Relaxed structures from a DFT study of an O vacancy in amorphous In-Ga oxide (In:Ga = 1:2)

They can include metastable forms and reference structures, such as a clean host or a free molecule. Learned potentials proposed many of the starting structures, and made any amorphous part.

A periodic cell (Ga48In24O107, charge +2), relaxed in r2SCAN:
179
Lattice="13.0655 0 0 0 13.0655 0 0 0 13.0655" pbc="T T T"
In 10.832 3.159 0.036
O 11.85 0.263 0.129
O 4.203 7.772 0.289
O 7.275 8.91 0.303
Ga 1.693 10.059 0.253
Ga 5.355 6.25 0.416
O 12.001 8.066 0.449
O 3.797 5.252 0.523
O 7.555 4.034 0.572
Ga 7.577 2.201 0.66
O 3.884 2.485 0.733
O 1.322 1.01 0.998
O 9.373 1.881 0.999
O 11.619 5.263 1.007
Ga 0.446 5.126 1.185
O 1.707 8.457 1.191
O 11.107 10.915 1.228
In 3.319 0.462 1.391
O 7.77 12.102 1.353
Ga 12.498 12.186 1.52
O 6.664 6.552 1.616
O 1.116 11.32 1.599
Ga 3.341 3.935 1.713
O 11.786 2.586 1.869
O 1.506 3.849 1.934
Ga 9.366 11.257 2.028
Ga 7.61 5.061 2.092
Ga 3.369 8.192 2.075
O 5.534 9.319 2.133
O 6.587 1.731 2.2
Ga 12.765 8.028 2.163
Ga 7.261 8.428 2.16
O 4.945 12.352 2.259
Ga 10.521 1.424 2.496
O 0.543 6.414 2.517
O 8.844 9.595 2.524
Ga 6.683 12.976 2.601
In 0.632 2.064 2.736
Ga 10.957 5.66 2.788
O 9.255 5.109 2.855
O 10 12.728 2.933
O 12.59 0.139 3.037
O 11.066 7.492 2.961
O 3.879 6.843 3.129
Ga 4.8 10.683 3.092
O 3.142 9.838 3.153
Ga 1.446 10.532 3.24
O 2.596 0.949 3.342
O 4.151 3.616 3.371
O 0.047 9.328 3.394
Ga 5.865 2.852 3.532
O 6.92 4.311 3.648
O 7.915 7.558 3.692
Ga 9.626 8.365 3.895
O 11.912 4.719 4.027
O 7.551 12.627 4.147
O 10.207 1.985 4.258
In 0.594 5.855 4.575
O 12.923 2.065 4.745
O 0.932 11.424 4.748
In 8.351 5.581 4.794
O 5.234 11.119 4.81
Ga 0.095 0.124 4.875
O 5.495 1.65 4.89
Ga 3.886 6.999 4.936
In 9.562 0.143 4.974
O 1.658 4.151 4.951
O 10.276 9.712 5.018
Ga 11.264 3.331 5.097
Ga 3.447 4.037 5.077
In 12.213 10.282 5.087
In 3.445 0.742 5.184
O 2.079 7.249 5.26
O 9.78 7.018 5.379
Ga 7.014 11.508 5.505
O 7.457 9.697 5.665
O 9.64 4.21 5.82
O 4.422 5.4 5.817
O 4.893 8.296 5.792
O 11.653 12.426 5.79
O 1.448 0.543 6.156
O 6.984 6.314 6.188
Ga 6.694 8.112 6.212
O 3.276 2.6 6.304
O 8.892 11.823 6.341
O 12.705 6.443 6.366
In 4.217 10.184 6.385
O 8.382 1.541 6.531
Ga 6.495 1.688 6.452
In 1.015 2.706 6.531
O 3.803 12.398 6.728
O 12.129 3.54 6.817
O 6.863 3.619 6.843
Ga 10.874 6.786 6.777
O 12.878 9.318 6.78
In 9.17 9.77 6.914
O 6.568 12.719 6.886
Ga 8.702 3.321 7.074
In 1.374 7.947 7.064
Ga 5.841 5.163 7.164
O 2.454 9.887 7.439
In 1.984 12.109 7.703
Ga 11.587 12.406 7.692
O 10.38 8.262 7.832
O 5.42 1.533 7.955
O 1.57 4.59 7.951
Ga 12.914 5.322 8.038
O 7.378 8.481 7.962
Ga 3.898 2.494 8.109
Ga 5.144 12.642 8.098
In 8.46 13.004 8.068
O 10.512 0.695 8.222
O 11.042 5.628 8.218
Ga 11.826 9.331 8.249
O 5.158 10.693 8.178
O 10.684 10.822 8.198
O 3.104 7.344 8.254
O 4.358 4.282 8.363
O 0.116 11.964 8.421
O 0.318 1.874 8.491
In 11.488 2.585 8.638
O 9.533 3.318 8.749
O 2.905 1.08 8.789
Ga 2.928 5.572 8.755
O 0.406 7.021 8.791
O 6.298 5.926 8.852
O 8.152 11.124 9.075
Ga 7.672 7.142 9.22
In 3.066 9.112 9.483
In 6.479 9.979 9.607
O 7.744 1.116 9.654
Ga 1.48 1.509 9.818
O 12.45 4.318 9.839
O 12.556 9.441 9.9
O 2.389 11.168 9.897
O 5.298 12.817 9.946
Ga 10.727 5.554 10.04
O 8.94 6.141 10.055
Ga 8.771 2.523 10.246
In 9.773 10.828 10.292
In 5.445 4.662 10.351
Ga 0.127 7.781 10.434
In 0.288 11.407 10.475
Ga 6.157 1.282 10.6
O 3.426 5.523 10.553
O 7.666 8.508 10.568
O 4.718 9.469 10.691
O 11.361 12.084 10.67
O 4.867 2.619 10.752
O 7.424 3.589 10.836
O 2.041 2.871 11.022
O 0.83 0.339 11.063
O 11.748 6.813 11.068
O 1.818 8.179 11.09
In 3.994 11.745 11.221
O 10.21 1.911 11.271
Ga 0.576 4.061 11.257
Ga 10.543 0.174 11.842
O 10.29 4.71 11.784
O 10.083 9.444 11.822
In 8.183 5.248 11.906
O 6.166 5.947 11.864
O 9.054 12.158 11.892
Ga 3.563 2.213 11.996
O 6.117 11.245 11.958
In 2.728 6.627 12.184
Ga 8.549 8.418 12.185
O 3.586 0.395 12.325
O 12.752 2.885 12.334
O 6.874 1.065 12.402
O 0.145 10.422 12.361
O 0.974 5.441 12.475
Ga 0.322 1.187 12.599
Ga 7.4 12.328 12.618
Ga 11.041 6.55 12.772
O 9.224 6.879 12.939
In 5.315 9.533 12.878
Ga 11.547 9.753 12.905
O 3.393 10.619 12.956

A periodic cell (Ga48In24O107, charge +2), relaxed in HSE06:
179
Lattice="13.0655 0 0 0 13.0655 0 0 0 13.0655" pbc="T T T"
In 10.832 3.141 0.035
O 11.857 0.249 0.115
Ga 1.684 10.045 0.238
O 4.213 7.767 0.266
O 7.262 8.902 0.298
Ga 5.364 6.252 0.405
O 3.803 5.266 0.543
O 11.992 8.07 0.459
O 7.601 4.022 0.577
Ga 7.604 2.191 0.677
O 3.881 2.496 0.733
O 1.343 1.02 0.984
O 9.396 1.868 1.016
O 11.63 5.276 1.018
Ga 0.451 5.134 1.206
O 1.724 8.463 1.2
O 11.087 10.912 1.213
In 3.341 0.488 1.398
O 7.776 12.114 1.366
Ga 12.481 12.167 1.504
O 6.663 6.542 1.612
O 1.09 11.306 1.574
Ga 3.343 3.942 1.717
O 11.797 2.584 1.855
O 1.512 3.855 1.944
Ga 9.359 11.254 2.034
Ga 7.614 5.057 2.088
Ga 3.397 8.215 2.067
O 5.514 9.315 2.125
O 6.594 1.733 2.209
Ga 12.754 8.023 2.171
Ga 7.246 8.425 2.154
O 4.95 12.361 2.279
Ga 10.566 1.393 2.498
O 0.534 6.417 2.541
O 8.83 9.595 2.522
Ga 6.688 12.981 2.612
In 0.64 2.053 2.703
Ga 10.953 5.662 2.788
O 9.248 5.135 2.863
O 9.989 12.716 2.947
O 12.558 0.142 3
O 11.059 7.49 2.958
O 3.883 6.883 3.149
O 3.142 9.862 3.14
Ga 4.801 10.689 3.091
Ga 1.44 10.527 3.209
O 2.613 0.94 3.338
O 4.147 3.625 3.38
O 0.046 9.326 3.389
Ga 5.861 2.856 3.537
O 6.921 4.309 3.639
O 7.911 7.566 3.682
Ga 9.621 8.36 3.879
O 11.902 4.725 4.03
O 7.543 12.621 4.161
O 10.232 1.962 4.254
In 0.583 5.86 4.596
O 12.974 2.043 4.692
O 0.917 11.437 4.698
In 8.334 5.602 4.786
O 5.257 11.075 4.814
Ga 0.093 0.125 4.851
O 5.482 1.659 4.894
Ga 3.884 7.01 4.95
In 9.55 0.142 4.97
O 1.652 4.178 4.985
O 10.301 9.708 4.986
Ga 11.222 3.342 5.074
Ga 3.437 4.047 5.082
In 12.23 10.285 5.078
In 3.423 0.754 5.191
O 2.078 7.245 5.287
O 9.773 7.016 5.376
Ga 7.018 11.496 5.519
O 7.472 9.688 5.729
O 9.6 4.21 5.8
O 4.419 5.401 5.822
O 4.885 8.298 5.831
O 11.664 12.417 5.783
O 1.441 0.531 6.158
O 6.975 6.314 6.189
O 3.246 2.605 6.299
Ga 6.681 8.109 6.255
O 8.905 11.826 6.34
Ga 6.492 1.675 6.446
O 12.696 6.44 6.371
In 4.221 10.194 6.392
O 8.377 1.533 6.525
In 0.984 2.701 6.495
O 3.802 12.405 6.721
O 12.084 3.462 6.753
O 6.855 3.604 6.844
Ga 10.869 6.764 6.767
O 12.891 9.344 6.776
In 9.234 9.779 6.862
O 6.582 12.717 6.893
Ga 8.689 3.312 7.062
In 1.393 7.987 7.065
Ga 5.844 5.148 7.161
O 2.47 9.908 7.45
In 1.992 12.12 7.708
Ga 11.593 12.39 7.681
O 10.387 8.26 7.797
O 5.4 1.525 7.931
O 1.559 4.658 7.98
O 7.331 8.441 8.007
Ga 3.885 2.488 8.091
Ga 12.938 5.409 8.092
Ga 5.151 12.645 8.098
In 8.468 12.996 8.069
O 10.519 0.679 8.215
O 11.057 5.613 8.219
Ga 11.841 9.3 8.247
O 5.179 10.707 8.156
O 10.7 10.804 8.189
O 3.07 7.365 8.301
O 4.347 4.27 8.365
O 0.13 12.01 8.432
O 0.327 1.948 8.492
In 11.482 2.589 8.579
O 9.533 3.29 8.73
O 2.89 1.089 8.787
Ga 2.954 5.58 8.771
O 0.331 7.144 8.767
O 6.302 5.882 8.857
O 8.156 11.124 9.095
Ga 7.66 7.102 9.25
In 3.066 9.127 9.514
In 6.501 9.916 9.527
O 7.735 1.115 9.639
Ga 1.47 1.525 9.813
O 12.462 4.354 9.853
O 12.532 9.47 9.91
O 2.389 11.162 9.917
O 5.285 12.83 9.947
Ga 10.749 5.552 10.053
O 8.955 6.116 10.055
Ga 8.772 2.509 10.235
In 9.777 10.832 10.292
In 5.457 4.639 10.359
Ga 0.116 7.825 10.456
In 0.28 11.421 10.473
Ga 6.164 1.271 10.615
O 3.457 5.527 10.563
O 7.648 8.476 10.581
O 4.755 9.485 10.659
O 11.351 12.086 10.67
O 4.884 2.615 10.779
O 7.443 3.59 10.827
O 2.038 2.868 11.033
O 0.827 0.347 11.051
O 11.758 6.822 11.081
O 1.819 8.154 11.094
In 4.003 11.756 11.232
O 10.181 1.902 11.292
Ga 0.57 4.056 11.273
Ga 10.531 0.169 11.844
O 10.31 4.712 11.806
O 10.069 9.447 11.816
In 8.202 5.229 11.906
O 6.184 5.909 11.871
O 9.047 12.151 11.896
Ga 3.562 2.209 11.999
O 6.064 11.288 12.036
In 2.734 6.61 12.186
Ga 8.542 8.414 12.186
O 3.59 0.396 12.342
O 12.739 2.864 12.317
O 0.135 10.401 12.344
O 6.901 1.071 12.406
O 0.99 5.425 12.496
Ga 0.325 1.178 12.595
Ga 7.399 12.329 12.634
Ga 11.041 6.545 12.778
O 9.226 6.875 12.921
In 5.312 9.529 12.851
Ga 11.535 9.747 12.899
O 3.378 10.586 12.915

A periodic cell (Ga48In24O107, charge +2), relaxed in r2SCAN:
179
Lattice="13.0655 0 0 0 13.0655 0 0 0 13.0655" pbc="T T T"
O 11.977 0.293 0.06
O 4.272 7.753 0.23
Ga 1.738 10.004 0.233
Ga 5.349 6.216 0.322
O 7.285 8.88 0.269
O 7.528 4.042 0.55
O 3.759 5.258 0.488
O 12.005 8.051 0.485
Ga 7.615 2.211 0.64
O 3.907 2.49 0.758
O 1.365 0.925 0.974
O 9.421 1.938 0.964
O 11.526 5.238 1.085
O 1.858 8.342 1.075
O 11.174 10.934 1.202
Ga 0.352 5.073 1.319
O 7.856 12.055 1.337
In 3.385 0.45 1.391
Ga 12.626 12.201 1.425
O 6.647 6.556 1.579
O 1.168 11.223 1.622
Ga 3.335 3.951 1.71
O 11.864 2.525 1.832
O 1.508 3.831 1.987
Ga 9.455 11.223 2.022
Ga 7.534 5.039 2.082
Ga 3.504 8.183 2.056
Ga 7.231 8.442 2.138
O 5.492 9.304 2.116
O 6.601 1.699 2.157
Ga 12.63 8.003 2.238
O 5.006 12.31 2.201
Ga 10.526 1.433 2.45
O 8.869 9.555 2.498
Ga 6.734 12.944 2.542
O 0.468 6.428 2.591
In 0.701 2.005 2.729
Ga 10.896 5.658 2.839
O 9.156 5.245 2.865
O 10.052 12.724 2.92
O 12.707 0.052 3.02
O 10.97 7.497 2.995
O 3.901 6.785 3.104
Ga 4.782 10.688 3.098
O 3.15 9.791 3.159
O 2.667 0.93 3.343
Ga 1.462 10.482 3.286
O 4.156 3.609 3.37
O 0.018 9.327 3.408
Ga 5.838 2.781 3.499
O 6.922 4.218 3.621
O 7.711 7.742 3.861
Ga 9.551 8.36 3.941
O 11.87 4.696 4.038
O 7.569 12.699 4.122
O 10.194 1.99 4.208
In 0.6 5.793 4.606
O 12.887 2.057 4.721
Ga 0.059 0.137 4.846
In 8.368 5.367 4.829
O 5.203 11.201 4.788
O 5.49 1.652 4.919
O 1.661 4.068 4.9
Ga 3.922 6.956 4.91
O 0.992 11.34 4.861
In 9.574 0.156 4.953
Ga 11.298 3.272 5.105
Ga 3.449 3.995 5.087
O 10.222 9.678 5.069
In 12.15 10.251 5.097
In 3.481 0.713 5.218
O 9.708 6.935 5.328
O 2.118 7.17 5.264
Ga 6.999 11.616 5.488
O 5.019 8.243 5.641
Ga 6.906 8.042 5.747
O 7.376 9.839 5.681
O 11.675 12.388 5.776
O 9.673 4.117 5.86
O 4.389 5.359 5.87
O 6.943 6.22 6.002
O 1.442 0.533 6.063
O 12.666 6.484 6.312
O 8.896 11.868 6.33
O 3.3 2.593 6.361
In 4.503 10.085 6.439
O 8.375 1.54 6.548
Ga 6.49 1.691 6.487
In 1.033 2.692 6.542
Ga 10.832 6.779 6.728
O 3.727 12.317 6.732
O 12.145 3.508 6.825
O 13.057 9.469 6.795
O 6.875 3.626 6.917
O 6.508 12.744 6.911
In 9.087 9.796 6.996
In 1.732 11.634 7.049
Ga 8.724 3.285 7.147
Ga 5.869 5.222 7.11
In 1.441 7.889 7.053
O 2.632 9.714 7.335
O 7.648 8.289 7.635
O 10.471 8.282 7.744
Ga 11.634 12.412 7.717
O 1.524 4.65 7.766
O 5.457 1.567 8.014
Ga 12.867 5.329 8.002
Ga 5.004 12.675 8.111
In 8.476 13.007 8.057
O 10.56 0.718 8.198
Ga 3.928 2.535 8.174
O 10.999 5.625 8.175
Ga 11.901 9.303 8.197
O 10.748 10.81 8.15
O 5.214 10.701 8.259
O 0.228 12.014 8.348
O 3.123 7.258 8.379
O 0.422 1.902 8.515
O 4.281 4.319 8.601
In 11.58 2.593 8.706
O 0.332 7.099 8.709
O 9.592 3.292 8.781
O 6.382 5.925 8.783
O 3.093 1.091 8.885
Ga 2.751 5.51 8.852
O 8.245 11.088 9.022
Ga 7.77 7.201 9.093
In 3.128 9.044 9.524
O 7.79 1.076 9.683
Ga 1.585 1.389 9.792
O 12.499 4.375 9.808
In 6.498 10.251 9.84
O 12.53 9.454 9.892
Ga 10.765 5.568 10.021
O 2.406 10.99 9.963
O 5.352 12.712 9.966
O 8.963 6.18 10.053
In 5.769 4.499 10.216
In 9.9 10.802 10.235
Ga 8.867 2.449 10.258
Ga 0.147 7.792 10.402
In 0.373 11.366 10.414
O 7.707 8.577 10.456
O 11.464 12.11 10.546
Ga 6.193 1.168 10.631
O 2.307 5.388 10.635
O 5.021 2.595 10.823
O 4.74 9.492 10.754
O 7.592 3.581 10.861
O 0.95 0.249 11.07
O 2.091 2.692 11.124
O 11.759 6.852 11.051
O 1.794 8.234 11.122
O 10.348 1.899 11.228
Ga 0.839 4.235 11.197
In 3.905 11.735 11.211
Ga 10.695 0.156 11.78
O 10.351 4.739 11.789
O 6.149 5.85 11.776
O 10.112 9.461 11.815
O 9.189 12.166 11.833
In 8.25 5.286 11.919
O 6.316 11.188 11.895
Ga 3.654 2.198 12.008
Ga 8.562 8.432 12.111
O 12.88 2.974 12.24
O 3.775 0.38 12.353
O 6.974 1.02 12.402
In 2.478 6.735 12.427
O 0.176 10.425 12.37
Ga 0.468 1.284 12.517
Ga 7.556 12.304 12.6
O 0.789 5.518 12.679
Ga 11.082 6.511 12.76
O 9.255 6.914 12.906
In 5.334 9.55 12.867
Ga 11.587 9.733 12.899
In 10.966 3.15 13.042
O 3.438 10.644 13.003

A periodic cell (Ga48In24O107, charge +2), relaxed in HSE06:
179
Lattice="13.0655 0 0 0 13.0655 0 0 0 13.0655" pbc="T T T"
O 11.994 0.275 0.055
O 4.296 7.749 0.204
Ga 1.742 9.997 0.222
Ga 5.355 6.212 0.309
O 7.279 8.881 0.265
O 7.545 4.039 0.548
O 3.757 5.277 0.515
O 11.986 8.055 0.5
Ga 7.615 2.21 0.643
O 3.907 2.506 0.755
O 1.392 0.957 0.967
O 9.417 1.947 0.974
O 11.528 5.249 1.096
O 1.904 8.339 1.055
O 11.156 10.929 1.186
Ga 0.351 5.089 1.345
O 7.851 12.063 1.334
In 3.401 0.485 1.403
Ga 12.604 12.179 1.426
O 6.647 6.552 1.57
O 1.147 11.208 1.606
Ga 3.326 3.956 1.714
O 11.856 2.51 1.821
O 1.502 3.841 2.009
Ga 3.541 8.204 2.046
Ga 9.444 11.223 2.016
Ga 7.534 5.04 2.076
Ga 7.218 8.446 2.133
O 5.475 9.31 2.105
O 6.598 1.7 2.159
O 5.002 12.322 2.225
Ga 12.583 8.006 2.259
Ga 10.515 1.433 2.447
O 8.857 9.563 2.5
Ga 6.733 12.947 2.545
O 0.444 6.446 2.615
In 0.693 1.996 2.706
Ga 10.886 5.656 2.843
O 9.148 5.254 2.868
O 10.052 12.719 2.913
O 12.722 0.038 3.008
O 10.939 7.493 3.001
O 3.911 6.828 3.126
O 3.143 9.812 3.147
Ga 4.775 10.695 3.102
O 2.677 0.936 3.346
Ga 1.452 10.484 3.273
O 4.152 3.621 3.376
O 0 9.341 3.4
Ga 5.833 2.789 3.501
O 6.927 4.214 3.611
O 7.7 7.763 3.859
Ga 9.533 8.368 3.947
O 11.865 4.698 4.037
O 7.568 12.682 4.122
O 10.207 1.963 4.212
In 0.594 5.802 4.622
O 12.906 2.055 4.69
Ga 0.059 0.139 4.834
In 8.375 5.365 4.825
O 5.22 11.153 4.799
In 9.569 0.138 4.941
O 5.484 1.662 4.919
O 1.66 4.097 4.931
Ga 3.926 6.97 4.927
O 0.991 11.337 4.854
Ga 11.297 3.263 5.087
Ga 3.445 4.008 5.093
O 10.239 9.669 5.069
In 12.159 10.248 5.103
In 3.468 0.738 5.224
O 9.7 6.932 5.334
O 2.122 7.164 5.293
Ga 7.003 11.601 5.493
O 5.025 8.239 5.685
O 7.405 9.834 5.697
O 9.659 4.099 5.843
Ga 6.913 8.044 5.757
O 11.686 12.381 5.769
O 4.397 5.361 5.875
O 6.95 6.218 5.982
O 1.436 0.537 6.055
O 12.661 6.475 6.317
O 8.91 11.868 6.332
O 3.286 2.604 6.361
O 8.37 1.534 6.547
Ga 6.49 1.685 6.48
In 1.025 2.7 6.532
In 4.499 10.081 6.456
Ga 10.834 6.775 6.725
O 3.726 12.333 6.722
O 12.131 3.471 6.795
O 13.057 9.452 6.786
O 6.876 3.621 6.921
O 6.522 12.747 6.902
In 9.108 9.787 6.989
In 1.737 11.647 7.03
Ga 8.722 3.274 7.137
Ga 5.89 5.225 7.095
In 1.456 7.905 7.065
O 2.634 9.735 7.347
O 7.675 8.274 7.633
O 10.488 8.283 7.73
Ga 11.636 12.4 7.708
O 1.511 4.661 7.786
O 5.44 1.56 7.991
Ga 12.875 5.362 8.026
In 8.484 13.005 8.05
Ga 5.018 12.676 8.099
O 10.569 0.704 8.201
Ga 3.924 2.54 8.171
O 11.007 5.621 8.177
Ga 11.912 9.3 8.194
O 5.25 10.721 8.239
O 10.751 10.8 8.155
O 0.232 11.994 8.332
O 3.1 7.269 8.413
O 0.418 1.921 8.509
O 4.265 4.313 8.633
In 11.58 2.599 8.666
O 0.324 7.126 8.705
O 9.596 3.263 8.767
O 6.389 5.91 8.774
O 3.08 1.119 8.895
Ga 2.744 5.51 8.874
O 8.252 11.101 9.04
Ga 7.771 7.191 9.095
In 3.111 9.037 9.563
O 7.782 1.071 9.672
Ga 1.574 1.413 9.793
O 12.491 4.378 9.813
In 6.505 10.252 9.831
O 12.542 9.456 9.884
Ga 10.774 5.568 10.028
O 8.97 6.172 10.049
O 2.4 10.974 10.002
O 5.327 12.723 9.964
Ga 8.868 2.434 10.249
In 5.782 4.485 10.205
In 9.902 10.816 10.238
Ga 0.145 7.798 10.405
In 0.372 11.371 10.409
O 7.687 8.566 10.454
Ga 6.193 1.16 10.633
O 2.284 5.392 10.65
O 11.466 12.104 10.551
O 4.75 9.5 10.731
O 5.036 2.593 10.839
O 7.606 3.584 10.84
O 0.94 0.258 11.056
O 2.086 2.691 11.143
O 11.768 6.847 11.062
O 1.79 8.213 11.131
Ga 0.83 4.237 11.213
In 3.899 11.748 11.215
O 10.322 1.887 11.253
Ga 10.703 0.152 11.784
O 10.354 4.739 11.803
O 6.154 5.815 11.773
O 10.105 9.463 11.8
O 9.2 12.164 11.844
In 8.255 5.275 11.908
O 6.331 11.182 11.881
Ga 3.656 2.194 12.007
Ga 8.554 8.434 12.102
O 12.87 2.959 12.232
O 3.779 0.381 12.37
O 6.986 1.017 12.399
O 0.175 10.402 12.357
Ga 0.476 1.278 12.516
In 2.472 6.735 12.451
Ga 7.562 12.301 12.595
O 0.8 5.507 12.706
Ga 11.075 6.508 12.765
In 5.335 9.545 12.836
O 9.248 6.913 12.879
Ga 11.583 9.727 12.887
In 10.966 3.142 13.036
O 3.444 10.629 12.977

A periodic cell (Ga48In24O107), relaxed in r2SCAN:
179
Lattice="13.0655 0 0 0 13.0655 0 0 0 13.0655" pbc="T T T"
O 4.324 7.661 0.105
O 7.383 8.913 0.243
Ga 1.891 10.05 0.44
O 7.525 4.065 0.503
O 12.226 8.073 0.528
Ga 7.586 2.225 0.6
O 4.033 2.599 0.808
O 1.291 0.775 0.898
O 9.377 1.925 0.944
O 11.749 5.272 1.074
O 2.868 5.683 1.091
Ga 0.652 5.216 1.197
O 6.645 6.541 1.341
O 11.341 11.039 1.296
O 7.891 12.105 1.341
Ga 12.863 12.38 1.34
In 3.381 0.472 1.429
O 1.983 8.604 1.565
Ga 3.26 3.969 1.729
O 11.789 2.524 1.814
O 1.432 3.675 1.816
Ga 3.363 7.391 1.794
O 1.356 11.295 1.789
Ga 7.555 5.121 2.023
Ga 9.552 11.288 2.017
Ga 7.284 8.468 2.07
O 5.649 9.457 2.055
O 6.654 1.704 2.17
Ga 12.748 7.993 2.306
O 4.984 12.359 2.348
Ga 10.447 1.476 2.459
O 8.951 9.634 2.493
O 0.624 6.439 2.607
Ga 6.756 12.934 2.599
In 0.614 2.023 2.697
Ga 10.94 5.602 2.743
O 9.218 5.09 2.803
O 12.709 0.113 3.012
O 11.062 7.448 2.998
O 10.042 12.787 2.962
Ga 4.829 10.646 3.148
O 2.62 1.055 3.297
O 4.197 3.671 3.318
O 4.246 6.926 3.256
Ga 1.572 10.39 3.389
Ga 5.877 2.831 3.464
O 7.922 7.516 3.508
O 0.084 9.29 3.518
O 6.888 4.335 3.587
Ga 9.593 8.343 3.851
O 3.258 10.147 3.983
O 11.85 4.733 4.077
O 10.155 2.042 4.229
O 7.604 12.636 4.169
In 0.574 5.828 4.61
O 12.841 2.117 4.707
O 1.69 4.123 4.706
In 8.304 5.552 4.745
Ga 13.054 0.186 4.839
O 5.513 1.634 4.841
O 5.532 11.003 4.805
O 0.877 11.396 4.878
In 9.525 0.216 4.982
Ga 3.479 4.098 4.978
Ga 3.953 7.022 5.007
O 10.244 9.671 5.016
In 3.454 0.774 5.147
Ga 11.241 3.324 5.128
In 12.136 10.28 5.084
O 2.123 7.2 5.25
O 9.651 7.031 5.347
Ga 7.147 11.452 5.55
O 9.595 4.196 5.839
O 11.635 12.43 5.827
O 4.421 5.382 5.874
O 1.396 0.59 6.03
O 4.921 8.22 5.993
O 7.516 9.589 5.965
O 3.31 2.665 6.159
O 6.995 6.265 6.216
In 4.238 10.161 6.192
O 12.606 6.561 6.259
O 8.926 11.813 6.312
In 1.083 2.791 6.387
O 8.323 1.51 6.509
Ga 6.402 1.63 6.483
Ga 6.679 8.043 6.528
O 3.643 12.302 6.614
Ga 10.769 6.753 6.705
O 13.018 9.563 6.846
O 12.165 3.428 6.875
O 6.803 3.512 6.944
In 1.598 11.619 6.933
O 6.532 12.698 6.913
In 1.406 7.93 7.021
In 9.296 9.81 6.981
Ga 8.686 3.269 7.096
Ga 5.846 5.115 7.184
O 2.529 9.764 7.367
O 1.471 4.809 7.457
O 5.069 1.403 7.824
O 10.435 8.236 7.789
Ga 11.564 12.345 7.766
Ga 12.816 5.325 7.923
Ga 5.005 12.498 8.004
Ga 3.705 2.568 8.05
O 10.969 5.591 8.109
O 5.12 10.602 8.129
In 8.428 12.975 8.065
O 10.428 0.594 8.22
O 10.854 10.701 8.228
O 3.061 7.26 8.325
O 7.092 8.295 8.315
Ga 11.973 9.11 8.302
O 2.005 2.037 8.406
O 4.266 4.296 8.446
O 0.282 12.354 8.388
Ga 2.756 5.465 8.61
O 0.175 7.221 8.637
O 9.57 3.2 8.73
In 11.577 2.467 8.8
O 6.388 5.726 8.871
O 8.247 11.068 8.955
Ga 0.665 1.094 9.254
In 3.226 9.045 9.495
O 7.608 1.143 9.56
Ga 7.594 7.064 9.618
In 6.555 9.976 9.595
O 12.514 4.423 9.688
O 12.721 9.431 9.94
O 5.145 12.759 9.864
Ga 10.867 5.571 9.994
O 9.098 6.12 10.054
O 2.469 10.928 10.071
Ga 8.761 2.431 10.211
In 5.682 4.46 10.329
O 2.178 5.141 10.301
In 9.793 10.635 10.322
Ga 0.292 7.727 10.435
O 8.214 8.838 10.547
In 0.432 11.32 10.531
Ga 6.103 1.093 10.618
O 11.457 11.954 10.554
O 4.914 2.502 10.678
O 4.909 9.309 10.708
O 1.056 0.264 10.858
O 7.564 3.6 10.921
O 11.82 6.892 11.027
Ga 0.775 4.118 11.115
O 1.984 8.008 11.077
O 10.187 1.808 11.205
In 3.982 11.745 11.282
O 6.861 6.523 11.417
Ga 10.704 0.086 11.732
O 2.035 2.714 11.652
O 10.513 4.693 11.783
O 9.137 12.133 11.791
O 12.708 2.836 11.933
In 8.484 5.229 11.938
O 6.186 11.27 11.91
O 4.61 5.158 11.991
In 2.771 6.269 12.005
O 10.305 9.505 12.02
Ga 3.718 2.252 12.072
Ga 0.713 1.387 12.316
Ga 8.78 8.425 12.255
O 3.837 0.415 12.435
O 6.939 1.021 12.359
O 0.786 5.506 12.453
O 0.367 10.461 12.508
Ga 7.518 12.288 12.606
Ga 5.697 6.415 12.849
Ga 11.296 6.512 12.777
In 5.382 9.548 12.906
O 12.044 0.32 12.988
In 10.981 3.025 12.989
O 9.471 6.883 12.987
O 3.537 10.638 13.025
Ga 11.765 9.791 13.055
